Relaxed structures: Ga(010) on Ta-ended TaN(0001) (tungsten carbide structure)

The metal film is strained to fit the substrate, and the learned potential PET-MAD placed it. DFT then relaxed the substrate's upper half and the film's two nearest planes, with the rest of the film rigid.

The interface (72 Ga, 45 N and 45 Ta atoms), relaxed in r2SCAN+rVV10:
162
Lattice="4.3947 7.6119 0 -13.1842 2.5373 0 0 0 29.7015" pbc="T T F"
N -4.394 0.846 5.5
N -1.464 0.846 5.5
N -11.718 3.384 5.5
N -8.789 3.383 5.5
N -5.859 3.383 5.5
N -2.929 3.383 5.5
N 0.001 3.383 5.5
N -10.254 5.921 5.5
N -7.324 5.921 5.5
N -4.394 5.921 5.5
N -1.464 5.921 5.5
N 1.466 5.921 5.5
N -8.789 8.458 5.5
N -5.859 8.458 5.5
N -2.929 8.458 5.5
Ta 0 0 6.539
Ta -10.254 2.537 6.539
Ta -7.324 2.537 6.539
Ta -4.395 2.537 6.539
Ta -1.465 2.537 6.539
Ta 1.465 2.537 6.539
Ta -8.789 5.074 6.539
Ta -5.86 5.074 6.539
Ta -2.93 5.074 6.539
Ta 0 5.074 6.539
Ta 2.93 5.074 6.539
Ta -7.324 7.612 6.539
Ta -4.395 7.612 6.539
Ta -1.465 7.612 6.539
Ta 1.465 7.612 6.539
N -4.395 0.846 8.089
N -1.465 0.846 8.089
N -11.719 3.383 8.089
N -8.79 3.383 8.089
N -5.86 3.383 8.089
N -2.93 3.383 8.089
N 0 3.383 8.089
N -10.254 5.92 8.089
N -7.325 5.92 8.089
N -4.395 5.92 8.089
N -1.465 5.92 8.089
N 1.465 5.92 8.089
N -8.79 8.458 8.089
N -5.86 8.458 8.089
N -2.93 8.458 8.089
Ta 0.001 -0.001 9.485
Ta -10.256 2.538 9.482
Ta -7.324 2.538 9.49
Ta -4.395 2.537 9.49
Ta -1.463 2.539 9.492
Ta 1.464 2.54 9.491
Ta -8.79 5.077 9.479
Ta -5.859 5.075 9.482
Ta -2.926 5.073 9.493
Ta 0.001 5.074 9.497
Ta 2.93 5.075 9.492
Ta -7.325 7.613 9.493
Ta -4.394 7.613 9.482
Ta -1.464 7.612 9.497
Ta 1.465 7.61 9.488
N -1.461 0.851 10.913
N -11.723 3.391 10.916
N -8.796 3.384 10.912
N -5.875 3.378 10.924
N -2.929 3.383 10.938
N 0.007 3.382 10.938
N -10.259 5.93 10.919
N -7.323 5.929 10.913
N -4.388 5.917 10.907
N -1.464 5.92 10.945
N 1.466 5.913 10.928
N -8.779 8.447 10.928
N -5.866 8.46 10.914
N -2.929 8.473 10.933
N -0.002 8.454 10.933
Ta -10.267 2.532 12.348
Ta -8.777 5.078 12.323
Ta -5.849 5.081 12.338
Ta -4.41 7.617 12.332
Ta 4.383 7.609 12.342
Ta -7.342 2.547 12.387
Ta -4.413 2.542 12.369
Ta -1.457 2.522 12.378
Ta -11.691 5.075 12.388
Ta -2.95 5.094 12.386
Ta 0.01 5.072 12.385
Ta -10.242 7.624 12.379
Ta -7.315 7.605 12.42
Ta -1.482 7.62 12.402
Ta 1.464 7.619 12.352
Ga 0.104 1.484 14.544
Ga -2.957 1.666 14.531
Ga -9.831 4.004 14.521
Ga -5.851 1.725 14.622
Ga -1.542 4.109 14.582
Ga 1.688 4.149 14.622
Ga -4.613 4.188 14.583
Ga -7.363 5.367 14.556
Ga 0.282 6.701 14.581
Ga -3.089 6.886 14.567
Ga -8.574 8.553 14.622
Ga -5.437 8.704 14.583
Ga 2.645 5.792 16.447
Ga -8.841 2.685 16.548
Ga -6.368 3.582 16.475
Ga -7.105 6.96 16.484
Ga -3.255 5.029 16.561
Ga -0.48 5.218 16.594
Ga -9.582 5.502 16.559
Ga -4.531 7.455 16.638
Ga -0.557 8.122 16.645
Ga -12.96 2.556 16.657
Ga 0.754 2.821 16.652
Ga -2.261 0.884 16.776
Ga -2.435 1.982 18.997
Ga 0.122 2.18 18.997
Ga -11.957 2.405 18.997
Ga -9.4 2.603 18.997
Ga -6.097 4.096 18.997
Ga -3.541 4.295 18.997
Ga -0.237 5.788 18.997
Ga 2.319 5.986 18.997
Ga -9.759 6.211 18.997
Ga -7.203 6.409 18.997
Ga -3.899 7.902 18.997
Ga -1.343 8.101 18.997
Ga -0.977 0.277 20.422
Ga -7.195 2.193 20.422
Ga -4.639 2.392 20.422
Ga -1.336 3.885 20.422
Ga 1.22 4.083 20.422
Ga -10.858 4.308 20.422
Ga -8.302 4.506 20.422
Ga -4.998 5.999 20.422
Ga -2.442 6.198 20.422
Ga 0.861 7.691 20.422
Ga -8.661 8.114 20.422
Ga -6.104 8.312 20.422
Ga -0.603 0.925 22.779
Ga -7.569 1.546 22.779
Ga -4.266 3.039 22.779
Ga -1.709 3.238 22.779
Ga -11.231 3.66 22.779
Ga 1.594 4.731 22.779
Ga -7.928 5.153 22.779
Ga -5.372 5.352 22.779
Ga -2.068 6.845 22.779
Ga 0.488 7.044 22.779
Ga -9.034 7.466 22.779
Ga -5.731 8.959 22.779
Ga -5.364 1.136 24.204
Ga -2.808 1.335 24.204
Ga 0.495 2.828 24.204
Ga -9.027 3.25 24.204
Ga -6.47 3.449 24.204
Ga -3.167 4.942 24.204
Ga -0.611 5.141 24.204
Ga -10.133 5.563 24.204
Ga 2.693 6.634 24.204
Ga -6.829 7.056 24.204
Ga -4.273 7.255 24.204
Ga -7.935 9.369 24.204

The strained film alone (72 Ga atoms), relaxed in r2SCAN+rVV10:
72
Lattice="4.3947 7.6119 0 -13.1842 2.5373 0 0 0 29.7015" pbc="T T F"
Ga -3.186 0.949 13.976
Ga -0.629 1.398 14.306
Ga 0.288 6.171 14.335
Ga 1.993 4.281 14.373
Ga -8.28 4.918 14.545
Ga -1.832 3.726 14.582
Ga -11.187 3.997 14.62
Ga -8.749 7.677 14.785
Ga -2.25 6.603 14.851
Ga -4.434 2.708 15.283
Ga -6.516 8.963 15.72
Ga -6.763 1.356 16.332
Ga -6.413 3.939 16.421
Ga 0.461 2.812 16.54
Ga -9.038 3.064 16.478
Ga -3.514 4.84 16.524
Ga 2.38 6.171 16.452
Ga -7.036 6.449 16.498
Ga -4.429 7.316 16.521
Ga -2.257 1.463 16.575
Ga -13.035 2.597 16.625
Ga -10.017 5.606 16.604
Ga -0.105 7.653 16.623
Ga -0.775 5.029 16.705
Ga -2.435 1.982 18.997
Ga 0.122 2.18 18.997
Ga -11.957 2.405 18.997
Ga -9.4 2.603 18.997
Ga -6.097 4.096 18.997
Ga -3.541 4.295 18.997
Ga -0.237 5.788 18.997
Ga 2.319 5.986 18.997
Ga -9.759 6.211 18.997
Ga -7.203 6.409 18.997
Ga -3.899 7.902 18.997
Ga -1.343 8.101 18.997
Ga -0.977 0.277 20.422
Ga -7.195 2.193 20.422
Ga -4.639 2.392 20.422
Ga -1.336 3.885 20.422
Ga 1.22 4.083 20.422
Ga -10.858 4.308 20.422
Ga -8.302 4.506 20.422
Ga -4.998 5.999 20.422
Ga -2.442 6.198 20.422
Ga 0.861 7.691 20.422
Ga -8.661 8.114 20.422
Ga -6.104 8.312 20.422
Ga -0.603 0.925 22.779
Ga -7.569 1.546 22.779
Ga -4.266 3.039 22.779
Ga -1.709 3.238 22.779
Ga -11.231 3.66 22.779
Ga 1.594 4.731 22.779
Ga -7.928 5.153 22.779
Ga -5.372 5.352 22.779
Ga -2.068 6.845 22.779
Ga 0.488 7.044 22.779
Ga -9.034 7.466 22.779
Ga -5.731 8.959 22.779
Ga -5.364 1.136 24.204
Ga -2.808 1.335 24.204
Ga 0.495 2.828 24.204
Ga -9.027 3.25 24.204
Ga -6.47 3.449 24.204
Ga -3.167 4.942 24.204
Ga -0.611 5.141 24.204
Ga -10.133 5.563 24.204
Ga 2.693 6.634 24.204
Ga -6.829 7.056 24.204
Ga -4.273 7.255 24.204
Ga -7.935 9.369 24.204

The substrate's slab alone (45 N and 45 Ta atoms), relaxed in r2SCAN+rVV10:
90
Lattice="4.3947 7.6119 0 -13.1842 2.5373 0 0 0 29.7015" pbc="T T F"
N -4.394 0.846 5.5
N -1.464 0.846 5.5
N -11.718 3.384 5.5
N -8.789 3.383 5.5
N -5.859 3.383 5.5
N -2.929 3.383 5.5
N 0.001 3.383 5.5
N -10.254 5.921 5.5
N -7.324 5.921 5.5
N -4.394 5.921 5.5
N -1.464 5.921 5.5
N 1.466 5.921 5.5
N -8.789 8.458 5.5
N -5.859 8.458 5.5
N -2.929 8.458 5.5
Ta 0 0 6.539
Ta -10.254 2.537 6.539
Ta -7.324 2.537 6.539
Ta -4.395 2.537 6.539
Ta -1.465 2.537 6.539
Ta 1.465 2.537 6.539
Ta -8.789 5.074 6.539
Ta -5.86 5.074 6.539
Ta -2.93 5.074 6.539
Ta 0 5.074 6.539
Ta 2.93 5.074 6.539
Ta -7.324 7.612 6.539
Ta -4.395 7.612 6.539
Ta -1.465 7.612 6.539
Ta 1.465 7.612 6.539
N -4.395 0.846 8.089
N -1.465 0.846 8.089
N -11.719 3.383 8.089
N -8.79 3.383 8.089
N -5.86 3.383 8.089
N -2.93 3.383 8.089
N 0 3.383 8.089
N -10.254 5.92 8.089
N -7.325 5.92 8.089
N -4.395 5.92 8.089
N -1.465 5.92 8.089
N 1.465 5.92 8.089
N -8.79 8.458 8.089
N -5.86 8.458 8.089
N -2.93 8.458 8.089
Ta 0 -0.001 9.496
Ta -10.255 2.537 9.496
Ta -7.325 2.537 9.496
Ta -4.395 2.537 9.496
Ta -1.465 2.537 9.496
Ta 1.465 2.537 9.496
Ta -8.79 5.074 9.496
Ta -5.86 5.074 9.496
Ta -2.93 5.074 9.496
Ta 0 5.074 9.496
Ta 2.929 5.074 9.496
Ta -7.325 7.611 9.496
Ta -4.395 7.611 9.496
Ta -1.465 7.611 9.496
Ta 1.465 7.611 9.496
N -4.396 0.845 10.913
N -1.466 0.845 10.913
N -11.72 3.383 10.913
N -8.791 3.383 10.913
N -5.861 3.383 10.913
N -2.931 3.383 10.913
N -0.001 3.383 10.913
N -10.255 5.92 10.913
N -7.326 5.92 10.913
N -4.396 5.92 10.913
N -1.466 5.92 10.913
N 1.464 5.92 10.913
N -8.79 8.457 10.913
N -5.861 8.457 10.913
N -2.931 8.457 10.913
Ta -10.257 2.534 12.368
Ta -7.327 2.534 12.368
Ta -4.398 2.534 12.368
Ta -1.468 2.534 12.368
Ta 1.462 2.534 12.368
Ta -8.792 5.072 12.368
Ta -5.863 5.071 12.368
Ta -2.933 5.071 12.368
Ta -0.003 5.072 12.368
Ta 2.927 5.071 12.368
Ta -7.328 7.609 12.368
Ta -4.398 7.609 12.368
Ta -1.468 7.609 12.368
Ta 1.462 7.609 12.368
Ta 4.392 7.609 12.368

The strained film alone (72 Ga atoms), relaxed in r2SCAN+rVV10:
72
Lattice="4.3947 7.6119 0 -13.1842 2.5373 0 0 0 29.7015" pbc="T T F"
Ga -0.567 0.641 14.317
Ga -4.229 2.756 14.317
Ga -1.635 3.013 14.291
Ga -11.157 3.436 14.291
Ga 1.631 4.447 14.317
Ga -7.891 4.87 14.317
Ga -5.298 5.128 14.291
Ga -2.032 6.562 14.317
Ga 0.562 6.819 14.291
Ga -8.96 7.242 14.291
Ga -5.694 8.676 14.317
Ga -3.1 8.934 14.291
Ga -2.715 1.131 16.009
Ga 0.521 2.504 16.016
Ga -9.001 2.927 16.016
Ga -6.377 3.245 16.009
Ga -3.141 4.618 16.016
Ga -0.517 4.937 16.009
Ga -10.039 5.36 16.009
Ga 2.718 6.31 16.016
Ga -6.804 6.733 16.016
Ga -4.18 7.051 16.009
Ga -0.944 8.424 16.016
Ga -7.842 9.166 16.009
Ga -2.37 1.718 18.468
Ga 0.186 1.916 18.468
Ga -9.336 2.339 18.468
Ga -6.033 3.832 18.468
Ga -3.476 4.031 18.468
Ga -0.173 5.524 18.468
Ga 2.383 5.722 18.468
Ga -9.695 5.946 18.468
Ga -7.139 6.145 18.468
Ga -3.835 7.638 18.468
Ga -1.279 7.837 18.468
Ga -7.497 9.752 18.468
Ga -7.131 1.929 19.893
Ga -4.575 2.128 19.893
Ga -1.272 3.62 19.893
Ga 1.285 3.819 19.893
Ga -10.794 4.043 19.893
Ga -8.237 4.242 19.893
Ga -4.934 5.735 19.893
Ga -2.378 5.934 19.893
Ga 0.926 7.426 19.893
Ga 3.482 7.625 19.893
Ga -8.596 7.849 19.893
Ga -6.04 8.048 19.893
Ga -0.539 0.66 22.25
Ga -4.201 2.775 22.25
Ga -1.645 2.973 22.25
Ga -11.167 3.396 22.25
Ga 1.658 4.466 22.25
Ga -7.864 4.889 22.25
Ga -5.307 5.088 22.25
Ga -2.004 6.581 22.25
Ga 0.552 6.779 22.25
Ga -8.97 7.202 22.25
Ga -5.666 8.695 22.25
Ga -3.11 8.894 22.25
Ga -2.744 1.07 23.675
Ga 0.56 2.563 23.675
Ga -8.962 2.986 23.675
Ga -6.406 3.185 23.675
Ga -3.103 4.678 23.675
Ga -0.546 4.876 23.675
Ga -10.068 5.299 23.675
Ga 2.757 6.369 23.675
Ga -6.765 6.792 23.675
Ga -4.209 6.991 23.675
Ga -0.905 8.484 23.675
Ga -7.871 9.105 23.675
